Relaxed structures: Sr6Bi3IBr2

In Sr6Bi3IBr2, every Sr atom was replaced by Ca, Ba or Pb. Each began in the structure of Sr6Bi3IBr2, and the atoms and the lattice relaxed within its symmetry.

Sr6Bi3IBr2 (C2/m), relaxed in r2SCAN:
{"group": "C2/m", "cell": {"a": 8.458, "b": 14.642, "c": 8.105, "beta": 110.38}, "sites": [["Bi", "2a", 0, 0, 0], ["Bi", "4g", 0, 0.3353, 0], ["Br", "4h", 0, 0.1668, 0.5], ["I", "2d", 0, 0.5, 0.5], ["Sr", "4i", 0.2472, 0.5, 0.2249], ["Sr", "8j", 0.2386, 0.1694, 0.2234]]}

Ca6Bi3IBr2 (C2/m), relaxed in PBEsol:
{"group": "C2/m", "cell": {"a": 7.955, "b": 13.758, "c": 7.631, "beta": 110.44}, "sites": [["Bi", "2a", 0, 0, 0], ["Bi", "4g", 0, 0.3361, 0], ["Br", "4h", 0, 0.1664, 0.5], ["Ca", "4i", 0.2489, 0.5, 0.226], ["Ca", "8j", 0.2381, 0.1698, 0.2221], ["I", "2d", 0, 0.5, 0.5]]}

Ca6Bi3IBr2 (C2/m), relaxed in HSE06:
{"group": "C2/m", "cell": {"a": 8.079, "b": 13.975, "c": 7.805, "beta": 110.27}, "sites": [["Bi", "2a", 0, 0, 0], ["Bi", "4g", 0, 0.3354, 0], ["Br", "4h", 0, 0.166, 0.5], ["Ca", "4i", 0.2457, 0.5, 0.2192], ["Ca", "8j", 0.2365, 0.1693, 0.2163], ["I", "2d", 0, 0.5, 0.5]]}

Ba6Bi3IBr2 (C2/m), relaxed in PBEsol:
{"group": "C2/m", "cell": {"a": 8.697, "b": 15.059, "c": 8.309, "beta": 110.42}, "sites": [["Ba", "4i", 0.2487, 0, 0.7639], ["Ba", "8j", 0.2419, 0.1697, 0.2345], ["Bi", "2a", 0, 0, 0], ["Bi", "4g", 0, 0.3358, 0], ["Br", "4h", 0, 0.1674, 0.5], ["I", "2d", 0, 0.5, 0.5]]}

Ba6Bi3IBr2 (C2/m), relaxed in HSE06:
{"group": "C2/m", "cell": {"a": 8.821, "b": 15.275, "c": 8.574, "beta": 110.06}, "sites": [["Ba", "4i", 0.2478, 0.5, 0.2282], ["Ba", "8j", 0.24, 0.1693, 0.2276], ["Bi", "2a", 0, 0, 0], ["Bi", "4g", 0, 0.3352, 0], ["Br", "4h", 0, 0.1673, 0.5], ["I", "2d", 0, 0.5, 0.5]]}

Pb6Bi3IBr2 (C2/m), relaxed in PBEsol:
{"group": "C2/m", "cell": {"a": 8.017, "b": 13.871, "c": 7.855, "beta": 109.95}, "sites": [["Bi", "2a", 0, 0, 0], ["Bi", "4g", 0, 0.3407, 0], ["Br", "4h", 0, 0.1702, 0.5], ["I", "2d", 0, 0.5, 0.5], ["Pb", "4i", 0.2432, 0, 0.7589], ["Pb", "8j", 0.238, 0.1709, 0.2253]]}

Pb6Bi3IBr2 (C2/m), relaxed in HSE06:
{"group": "C2/m", "cell": {"a": 8.087, "b": 14.001, "c": 8.058, "beta": 109.66}, "sites": [["Bi", "2a", 0, 0, 0], ["Bi", "4g", 0, 0.3384, 0], ["Br", "4h", 0, 0.1682, 0.5], ["I", "2d", 0, 0.5, 0.5], ["Pb", "4i", 0.2486, 0, 0.7682], ["Pb", "8j", 0.2378, 0.17, 0.2216]]}

Ba6Bi3IBr2 (C2/m), held on the lattice of Sr6Bi3IBr2, relaxed in r2SCAN:
{"group": "C2/m", "cell": {"a": 8.458, "b": 14.643, "c": 8.104, "beta": 110.39}, "sites": [["Ba", "4i", 0.2446, 0, 0.7563], ["Ba", "8j", 0.2433, 0.1703, 0.2404], ["Bi", "2a", 0, 0, 0], ["Bi", "4g", 0, 0.3369, 0], ["Br", "4h", 0, 0.1677, 0.5], ["I", "2d", 0, 0.5, 0.5]]}

Ba6Bi3IBr2 (C2/m), held on the lattice of Sr6Bi3IBr2, relaxed in PBEsol:
{"group": "C2/m", "cell": {"a": 8.354, "b": 14.459, "c": 7.932, "beta": 110.59}, "sites": [["Ba", "4i", 0.2424, 0, 0.7511], ["Ba", "8j", 0.2444, 0.1705, 0.2443], ["Bi", "2a", 0, 0, 0], ["Bi", "4g", 0, 0.3376, 0], ["Br", "4h", 0, 0.1679, 0.5], ["I", "2d", 0, 0.5, 0.5]]}

Ba6Bi3IBr2 (C2/m), held on the lattice of Sr6Bi3IBr2, relaxed in HSE06:
{"group": "C2/m", "cell": {"a": 8.464, "b": 14.651, "c": 8.144, "beta": 110.3}, "sites": [["Ba", "4i", 0.2458, 0, 0.7586], ["Ba", "8j", 0.2428, 0.1701, 0.2383], ["Bi", "2a", 0, 0, 0], ["Bi", "4g", 0, 0.3367, 0], ["Br", "4h", 0, 0.1676, 0.5], ["I", "2d", 0, 0.5, 0.5]]}
